Relaxed structures from a DFT study of an adlayer of N(CH3)2 on Ni/Si-terminated NiSi(111)

They can include metastable forms and reference structures, such as a clean host or a free molecule. Learned potentials proposed many of the starting structures, and made any amorphous part.

A slab (C14H42N7Ni42Si48), relaxed in rev-vdW-DF2 with the first 51 atoms held:
153
Lattice="12.2077 0 0 -3.6401 9.4845 0 0 0 25" pbc="T T F"
Si 10.925 0.632 6
Si 5.643 3.794 6
Si 0.36 6.955 6
Ni 10.224 2.833 6.214
Ni 4.942 5.995 6.214
Ni -0.341 9.156 6.214
Si 5.426 0.475 6.349
Si 0.144 3.637 6.349
Si 7.069 6.798 6.349
Si 1.746 1.488 6.425
Si 8.671 4.65 6.425
Si 3.389 7.811 6.425
Ni 3.874 2.291 6.56
Ni -1.409 5.453 6.56
Ni 5.516 8.614 6.56
Si 8.455 1.331 6.774
Si 3.172 4.492 6.774
Si -2.11 7.654 6.774
Ni 6.365 2.25 7.511
Ni 1.083 5.412 7.511
Ni 8.008 8.573 7.511
Ni -0.119 1.743 7.78
Ni 6.806 4.905 7.78
Ni 1.523 8.066 7.78
Si 9.998 2.662 8.517
Si 4.716 5.824 8.517
Si -0.567 8.985 8.517
Ni 2.372 1.702 8.731
Ni 9.297 4.863 8.731
Ni 4.015 8.025 8.731
Si 6.102 0.357 8.942
Si 4.499 2.505 8.866
Si 0.82 3.518 8.942
Si -0.783 5.667 8.866
Si 7.745 6.68 8.942
Si 6.142 8.828 8.866
Ni 8.229 1.16 9.077
Ni 2.947 4.321 9.077
Ni -2.336 7.483 9.077
Si 0.603 0.2 9.291
Si 7.528 3.361 9.291
Si 2.246 6.522 9.291
Ni 10.721 1.119 10.028
Ni 5.438 4.28 10.028
Ni 0.156 7.441 10.028
Ni 4.236 0.612 10.296
Ni -1.046 3.773 10.296
Ni 5.879 6.934 10.296
Si 2.147 1.531 11.033
Si 9.072 4.692 11.033
Si 3.789 7.854 11.033
Ni 6.733 0.579 11.217
Ni 1.455 3.759 11.21
Ni 8.377 6.915 11.206
Si 5.209 2.385 11.444
Si -0.074 5.563 11.363
Si -1.695 7.721 11.41
Si 6.819 8.712 11.431
Si 8.867 1.381 11.463
Si 3.598 4.54 11.455
Ni 0.409 0.025 11.561
Ni 7.34 3.186 11.565
Ni 2.08 6.362 11.598
Si -0.323 2.229 11.712
Si 6.632 5.379 11.758
Si 1.292 8.547 11.78
Ni 9.794 3.157 12.623
Ni 3.359 2.561 12.835
Ni -1.917 5.673 12.777
Ni 4.455 6.267 12.835
Ni -0.886 9.475 12.798
Ni 4.959 8.872 12.869
Si 6.558 0.248 13.515
Si 1.242 3.271 13.488
Ni 0.542 5.534 13.522
Si 8.322 6.644 13.537
Ni 7.422 8.852 13.6
Ni 5.836 2.443 13.703
Ni -0.539 1.84 13.845
Si 9.467 1.252 13.938
Ni 6.671 4.865 13.928
Si -1.042 7.418 13.858
Si 4.451 4.225 13.964
Ni 1.125 8.136 13.956
Si 2.583 6.157 14.219
Si 0.888 0.07 14.263
Si -1.026 4.067 14.332
Si 6.064 7.181 14.327
Si 4.249 0.926 14.354
Si 7.758 2.803 14.815
N 3.354 4.705 15.449
H 9.054 5.33 15.64
N 2.053 7.298 15.59
H 1.467 3.81 15.672
H 3.791 8.445 15.672
H 2.815 2.661 15.816
H 0.653 5.779 15.946
N 0.834 0.098 16.046
H 0.276 2.087 16.016
C 2.488 3.68 16.048
N 4.146 0.986 16.111
N -1.354 4.302 16.069
N 6.237 7.461 16.078
H 5.431 9.387 16.052
H 5.322 2.687 16.24
H 4.647 6.203 16.156
H 8.883 7.583 16.238
C 2.929 8.225 16.305
C 9.864 5.313 16.378
H -1.857 6.301 16.399
H -0.54 8.699 16.388
H 9.852 1.803 16.532
C 4.124 5.326 16.531
H 7.05 5.593 16.454
C 1.167 6.567 16.511
H 2.417 9.173 16.511
N 8.002 2.822 16.574
C 5.915 8.692 16.743
C 0.515 1.307 16.754
C 4.892 1.926 16.898
H 4.837 4.603 16.933
C -2.942 8.402 16.855
C 3.559 0.006 16.982
C 6.739 6.483 17.011
H 0.401 7.208 16.951
H 0.385 3.626 17.123
H 2.464 3.812 17.14
H 6.814 9.193 17.134
C 9.071 2.102 17.238
H 6.364 3.978 17.231
C -0.558 4.134 17.28
H 1.736 6.12 17.343
H 3.274 7.792 17.259
H -0.373 1.178 17.4
H 5.719 1.423 17.434
H 1.334 1.669 17.407
H 9.431 5.134 17.376
H 3.467 5.628 17.356
H -2.014 8.064 17.351
H 2.8 0.459 17.642
C 7.247 3.483 17.62
H 7.597 6.857 17.586
H 5.238 8.518 17.604
H 4.254 2.408 17.667
H -0.337 5.117 17.734
H 8.548 8.594 17.668
H 0.688 9.056 17.651
H 8.67 1.219 17.769
H 5.976 6.198 17.763
H 9.525 2.743 18.009
H -1.116 3.568 18.045
H 7.864 4.239 18.142
H 6.931 2.753 18.389

A slab (C16H48N8Ni42Si48), relaxed in rev-vdW-DF2 with the first 51 atoms held:
162
Lattice="12.2077 0 0 -3.6401 9.4845 0 0 0 25" pbc="T T F"
Si 10.925 0.632 6
Si 5.643 3.794 6
Si 0.36 6.955 6
Ni 10.224 2.833 6.214
Ni 4.942 5.995 6.214
Ni -0.341 9.156 6.214
Si 5.426 0.475 6.349
Si 0.144 3.637 6.349
Si 7.069 6.798 6.349
Si 1.746 1.488 6.425
Si 8.671 4.65 6.425
Si 3.389 7.811 6.425
Ni 3.874 2.291 6.56
Ni -1.409 5.453 6.56
Ni 5.516 8.614 6.56
Si 8.455 1.331 6.774
Si 3.172 4.492 6.774
Si -2.11 7.654 6.774
Ni 6.365 2.25 7.511
Ni 1.083 5.412 7.511
Ni 8.008 8.573 7.511
Ni -0.119 1.743 7.78
Ni 6.806 4.905 7.78
Ni 1.523 8.066 7.78
Si 9.998 2.662 8.517
Si 4.716 5.824 8.517
Si -0.567 8.985 8.517
Ni 2.372 1.702 8.731
Ni 9.297 4.863 8.731
Ni 4.015 8.025 8.731
Si 6.102 0.357 8.942
Si 4.499 2.505 8.866
Si 0.82 3.518 8.942
Si -0.783 5.667 8.866
Si 7.745 6.68 8.942
Si 6.142 8.828 8.866
Ni 8.229 1.16 9.077
Ni 2.947 4.321 9.077
Ni -2.336 7.483 9.077
Si 0.603 0.2 9.291
Si 7.528 3.361 9.291
Si 2.246 6.522 9.291
Ni 10.721 1.119 10.028
Ni 5.438 4.28 10.028
Ni 0.156 7.441 10.028
Ni 4.236 0.612 10.296
Ni -1.046 3.773 10.296
Ni 5.879 6.934 10.296
Si 2.147 1.531 11.033
Si 9.072 4.692 11.033
Si 3.789 7.854 11.033
Ni 6.743 0.586 11.207
Ni 1.437 3.748 11.187
Ni 8.367 6.941 11.156
Si 5.221 2.362 11.433
Si 3.556 4.5 11.419
Si -0.108 5.54 11.422
Si -1.718 7.705 11.436
Si 6.855 8.737 11.365
Si 8.88 1.415 11.456
Ni 7.361 3.154 11.506
Ni 0.419 0.063 11.621
Ni 2.05 6.332 11.579
Si 1.326 8.56 11.708
Si -0.33 2.265 11.843
Si 6.651 5.39 11.769
Ni 4.439 6.282 12.697
Ni 9.757 3.095 12.823
Ni 5.021 8.83 12.764
Ni -0.852 9.458 12.792
Ni 3.476 2.558 12.934
Ni -1.958 5.605 12.859
Si 8.214 6.556 13.427
Si 6.602 0.031 13.481
Si 1.368 3.399 13.485
Si 5.053 4.258 13.474
Ni 0.552 5.61 13.61
Ni 7.457 8.762 13.603
Ni 6.128 2.298 13.665
Ni 7.524 4.386 13.693
Si -0.95 7.337 13.841
Si 9.575 1.047 13.898
Ni 1.112 8.228 13.873
Ni -0.46 1.832 14.055
Si 2.583 6.575 14.083
Si 5.909 7.217 14.217
Si -2.679 9.407 14.237
Si 4.491 0.966 14.522
Si -0.818 4.046 14.617
Si 7.588 2.915 15.342
N -1.888 7.889 15.378
H 2.402 2.195 15.496
N 8.634 1.357 15.597
H 2.926 4.203 15.576
H 4.564 5.231 15.629
H 8.375 7.118 15.643
H 4.367 8.796 15.59
N 0.695 0.996 15.726
H 9.66 5.905 15.783
N 2.631 6.252 15.817
H 4.516 3.303 15.865
N 5.745 6.891 15.938
H 6.743 0.504 16.021
C 9.397 6.943 16.011
H 0.118 8.126 16.011
C 7.806 0.247 16.124
H 10.651 1.262 16.141
H -0.181 6.314 16.089
C 1.642 1.972 16.25
H 2.74 0.038 16.267
N 4.625 1.275 16.323
H 6.134 4.829 16.274
C 2.487 4.902 16.294
C 5.334 5.567 16.325
C -0.896 8.439 16.312
N -0.7 4.33 16.444
H 1.44 4.614 16.382
H 2.487 8.218 16.433
C 9.728 1.702 16.513
H 9.838 2.783 16.504
H 1.136 2.899 16.5
H 8.067 8.941 16.471
H 7.948 5.372 16.58
C 4.552 2.659 16.741
H 6.346 8.712 16.768
C 0.167 0.222 16.852
C -0.415 5.661 16.93
C 2.611 7.227 16.868
N 7.625 3.378 17.078
H 9.379 7.095 17.098
C 6.197 7.675 17.064
H 8.02 0.084 17.185
H 2.123 1.59 17.165
H 5.422 2.952 17.338
H 2.981 4.774 17.271
H 4.916 5.568 17.346
H -1.078 8.107 17.34
H 3.658 2.835 17.364
H 1.06 8.922 17.425
H -2.659 9.236 17.42
H 9.529 1.368 17.538
H -0.664 2.453 17.47
C 7.977 4.728 17.459
H -1.244 6.052 17.54
H 3.537 7.211 17.477
H 7.132 7.302 17.518
C 4.618 0.509 17.561
H 11.833 0.828 17.59
H 0.461 5.652 17.6
H 1.776 7.051 17.57
C -0.664 3.516 17.658
H 8.994 4.768 17.898
H 5.434 7.662 17.867
H 7.262 1.552 18.111
H 3.702 0.713 18.16
H 5.462 0.824 18.2
H 0.263 3.74 18.223
H 7.275 5.125 18.218
C 7.519 2.596 18.297
H 10.7 3.758 18.335
H 8.464 2.625 18.879
H 6.734 3.018 18.958

A slab (C16H48N8Ni42Si48), relaxed in rev-vdW-DF2 with the first 51 atoms held:
162
Lattice="12.2077 0 0 -3.6401 9.4845 0 0 0 25" pbc="T T F"
Si 10.925 0.632 6
Si 5.643 3.794 6
Si 0.36 6.955 6
Ni 10.224 2.833 6.214
Ni 4.942 5.995 6.214
Ni -0.341 9.156 6.214
Si 5.426 0.475 6.349
Si 0.144 3.637 6.349
Si 7.069 6.798 6.349
Si 1.746 1.488 6.425
Si 8.671 4.65 6.425
Si 3.389 7.811 6.425
Ni 3.874 2.291 6.56
Ni -1.409 5.453 6.56
Ni 5.516 8.614 6.56
Si 8.455 1.331 6.774
Si 3.172 4.492 6.774
Si -2.11 7.654 6.774
Ni 6.365 2.25 7.511
Ni 1.083 5.412 7.511
Ni 8.008 8.573 7.511
Ni -0.119 1.743 7.78
Ni 6.806 4.905 7.78
Ni 1.523 8.066 7.78
Si 9.998 2.662 8.517
Si 4.716 5.824 8.517
Si -0.567 8.985 8.517
Ni 2.372 1.702 8.731
Ni 9.297 4.863 8.731
Ni 4.015 8.025 8.731
Si 6.102 0.357 8.942
Si 4.499 2.505 8.866
Si 0.82 3.518 8.942
Si -0.783 5.667 8.866
Si 7.745 6.68 8.942
Si 6.142 8.828 8.866
Ni 8.229 1.16 9.077
Ni 2.947 4.321 9.077
Ni -2.336 7.483 9.077
Si 0.603 0.2 9.291
Si 7.528 3.361 9.291
Si 2.246 6.522 9.291
Ni 10.721 1.119 10.028
Ni 5.438 4.28 10.028
Ni 0.156 7.441 10.028
Ni 4.236 0.612 10.296
Ni -1.046 3.773 10.296
Ni 5.879 6.934 10.296
Si 2.147 1.531 11.033
Si 9.072 4.692 11.033
Si 3.789 7.854 11.033
Ni 6.745 0.611 11.2
Ni 1.448 3.758 11.17
Ni 8.357 6.931 11.18
Si 6.858 8.733 11.338
Si 5.215 2.391 11.441
Si 3.571 4.554 11.392
Si -0.068 5.546 11.421
Si -1.705 7.667 11.44
Si 8.887 1.431 11.468
Ni 7.374 3.183 11.537
Ni 0.447 0.044 11.61
Ni 2.069 6.352 11.564
Si 6.616 5.369 11.733
Si 1.341 8.553 11.725
Si -0.317 2.245 11.792
Ni -1.892 5.626 12.819
Ni 4.389 6.265 12.85
Ni 5.026 8.798 12.752
Ni -0.812 9.384 12.79
Ni 3.391 2.398 12.906
Ni 9.72 3.13 12.962
Si 1.388 3.404 13.443
Si 8.226 6.436 13.436
Si 6.604 0.091 13.461
Ni 7.507 8.694 13.512
Ni 6.004 2.4 13.615
Ni 0.639 5.593 13.636
Si 4.453 4.141 13.69
Si 9.675 0.981 13.845
Ni 6.516 4.95 13.896
Si -0.887 7.303 13.864
Ni 1.222 8.123 13.893
Ni -0.394 1.783 13.973
Si -2.658 9.299 14.182
Si 5.951 7.269 14.325
Si 2.616 6.427 14.442
Si 4.479 0.911 14.496
Si -0.785 4.025 14.55
Si 7.963 3.159 14.624
N 8.732 1.395 15.387
N -1.924 7.822 15.375
H 2.514 1.929 15.53
N 0.65 0.955 15.6
H 4.27 8.918 15.632
H 6.766 0.804 15.736
H 3 4.009 15.684
H 9.607 5.838 15.668
H 8.319 7.052 15.697
C 7.774 0.465 15.98
H 1.175 2.959 16.012
H 5.37 5.123 15.954
H 0.007 6.26 15.99
C 9.361 6.854 15.987
C 1.584 1.953 16.104
N 5.753 7.196 16.089
H 0.033 8.06 16.071
H 10.006 2.852 16.154
N 2.871 6.043 16.172
N 4.618 0.948 16.329
H 10.585 1.216 16.318
H 5.968 2.77 16.301
N 7.801 3.773 16.347
H 1.876 8.556 16.299
H 8.019 8.894 16.295
C 9.702 1.836 16.381
N -0.517 4.274 16.359
C -0.973 8.364 16.36
H -0.978 9.45 16.368
C 2.922 4.663 16.564
C 5.78 5.869 16.649
C 0.114 0.164 16.712
C -0.203 5.602 16.834
H 6.813 5.59 16.858
H 6.211 9.109 16.859
H 3.776 2.757 17.035
C 6.694 3.147 17.027
H 9.636 4.598 17.006
C 1.545 9.307 17.022
H 7.873 0.481 17.071
H 2.036 4.35 17.142
H 9.411 6.927 17.081
H 1.782 1.764 17.164
H 3.795 4.495 17.212
H 3.461 7.801 17.188
C 6.103 8.082 17.178
H -2.729 9.164 17.285
C 4.156 1.812 17.394
H 9.287 1.805 17.396
H -0.608 2.399 17.375
C 8.658 4.315 17.384
C 2.959 6.854 17.373
H -1.177 7.982 17.365
H 11.773 0.752 17.457
H 0.69 5.59 17.476
H -1.02 5.996 17.465
C -0.479 3.453 17.566
H 5.22 5.838 17.595
H 6.034 0.138 17.654
H 7.035 2.303 17.665
H 6.195 3.851 17.716
H 7.042 7.76 17.674
H 0.824 8.846 17.726
H 1.976 7.045 17.838
H 8.194 5.193 17.878
H 3.373 1.31 18
H 5.322 8.048 17.963
H 4.978 2.014 18.102
H 0.499 3.576 18.069
H 3.543 6.317 18.138
H 8.802 3.573 18.196
H -1.241 3.775 18.3

A slab (C16H48N8Ni42Si48), relaxed in rev-vdW-DF2 with the first 51 atoms held:
162
Lattice="12.2077 0 0 -3.6401 9.4845 0 0 0 25" pbc="T T F"
Si 10.925 0.632 6
Si 5.643 3.794 6
Si 0.36 6.955 6
Ni 10.224 2.833 6.214
Ni 4.942 5.995 6.214
Ni -0.341 9.156 6.214
Si 5.426 0.475 6.349
Si 0.144 3.637 6.349
Si 7.069 6.798 6.349
Si 1.746 1.488 6.425
Si 8.671 4.65 6.425
Si 3.389 7.811 6.425
Ni 3.874 2.291 6.56
Ni -1.409 5.453 6.56
Ni 5.516 8.614 6.56
Si 8.455 1.331 6.774
Si 3.172 4.492 6.774
Si -2.11 7.654 6.774
Ni 6.365 2.25 7.511
Ni 1.083 5.412 7.511
Ni 8.008 8.573 7.511
Ni -0.119 1.743 7.78
Ni 6.806 4.905 7.78
Ni 1.523 8.066 7.78
Si 9.998 2.662 8.517
Si 4.716 5.824 8.517
Si -0.567 8.985 8.517
Ni 2.372 1.702 8.731
Ni 9.297 4.863 8.731
Ni 4.015 8.025 8.731
Si 6.102 0.357 8.942
Si 4.499 2.505 8.866
Si 0.82 3.518 8.942
Si -0.783 5.667 8.866
Si 7.745 6.68 8.942
Si 6.142 8.828 8.866
Ni 8.229 1.16 9.077
Ni 2.947 4.321 9.077
Ni -2.336 7.483 9.077
Si 0.603 0.2 9.291
Si 7.528 3.361 9.291
Si 2.246 6.522 9.291
Ni 10.721 1.119 10.028
Ni 5.438 4.28 10.028
Ni 0.156 7.441 10.028
Ni 4.236 0.612 10.296
Ni -1.046 3.773 10.296
Ni 5.879 6.934 10.296
Si 2.147 1.531 11.033
Si 9.072 4.692 11.033
Si 3.789 7.854 11.033
Ni 6.746 0.61 11.206
Ni 1.447 3.757 11.17
Ni 8.358 6.933 11.181
Si 6.852 8.733 11.347
Si 5.217 2.39 11.44
Si 3.57 4.547 11.386
Si -0.068 5.545 11.415
Si -1.708 7.673 11.435
Si 8.889 1.432 11.476
Ni 7.376 3.184 11.533
Ni 0.437 0.05 11.617
Ni 2.074 6.347 11.566
Si 6.623 5.371 11.729
Si 1.337 8.556 11.723
Si -0.32 2.251 11.8
Ni -1.889 5.632 12.81
Ni 4.413 6.258 12.831
Ni 5.022 8.794 12.769
Ni -0.837 9.398 12.782
Ni 3.381 2.418 12.9
Ni 9.727 3.133 12.972
Si 1.382 3.419 13.448
Si 8.236 6.435 13.442
Si 6.587 0.101 13.468
Ni 7.491 8.683 13.528
Ni 6.034 2.405 13.607
Ni 0.634 5.623 13.621
Si 4.486 4.13 13.67
Si 9.677 0.986 13.854
Ni 6.537 4.941 13.891
Si -0.898 7.309 13.865
Ni 1.164 8.209 13.9
Ni -0.389 1.784 13.982
Si -2.67 9.28 14.181
Si 2.633 6.587 14.318
Si 5.964 7.234 14.356
Si 4.458 0.993 14.507
Si 7.984 3.178 14.642
Si -0.769 4.031 14.559
N 8.73 1.394 15.398
N -1.911 7.811 15.382
H 2.453 1.982 15.502
N 0.637 0.921 15.6
H 4.324 8.898 15.621
H 6.777 0.745 15.71
H 9.645 5.82 15.665
H 8.342 7.017 15.725
H 3.639 4.213 15.778
H 1.89 4.321 15.921
H 5.454 5.041 15.934
C 7.791 0.437 15.974
H 0.129 6.236 15.999
N 2.882 6.17 16.04
C 9.392 6.831 15.996
C 1.57 1.895 16.14
N 5.763 7.126 16.121
H 0.049 8.039 16.092
H 10.053 2.81 16.151
H 1.105 2.874 16.183
N 4.57 1.069 16.345
H 6.049 2.72 16.329
C 2.817 4.762 16.297
H 1.823 8.679 16.329
H 7.96 8.886 16.283
H -0.947 9.447 16.34
H 10.536 1.149 16.4
C 9.69 1.819 16.406
N 7.847 3.784 16.368
N -0.495 4.273 16.377
C -0.958 8.362 16.361
C 0.085 0.13 16.702
C 5.732 5.796 16.681
C -0.116 5.588 16.844
H 6.178 9.04 16.922
H 3.758 2.907 17.04
H 9.681 4.612 17.02
H 6.731 5.549 17.041
C 1.497 9.434 17.047
H 7.869 0.452 17.067
C 6.768 3.12 17.052
H 9.458 6.895 17.089
H 3.452 7.886 17.124
H 1.848 1.606 17.157
C 6.099 8.003 17.223
C 2.933 6.942 17.266
H -2.766 9.095 17.255
H 9.241 1.846 17.407
C 4.143 1.963 17.404
H -0.665 2.415 17.436
C 8.7 4.34 17.398
H 2.905 4.565 17.377
H -1.175 8.008 17.374
H 11.783 0.732 17.464
H 0.774 5.523 17.488
H 5.042 5.731 17.535
H -0.913 6.026 17.473
C -0.467 3.465 17.598
H 5.992 0.264 17.672
H 7.136 2.285 17.689
H 6.249 3.804 17.745
H 1.936 7.14 17.698
H 7.049 7.697 17.71
H 0.776 8.981 17.757
H 8.239 5.226 17.881
H 3.379 1.478 18.045
H 3.481 6.385 18.041
H 5.323 7.938 18.01
H 4.982 2.172 18.086
H 0.533 3.542 18.066
H 8.839 3.608 18.221
H -1.187 3.847 18.345
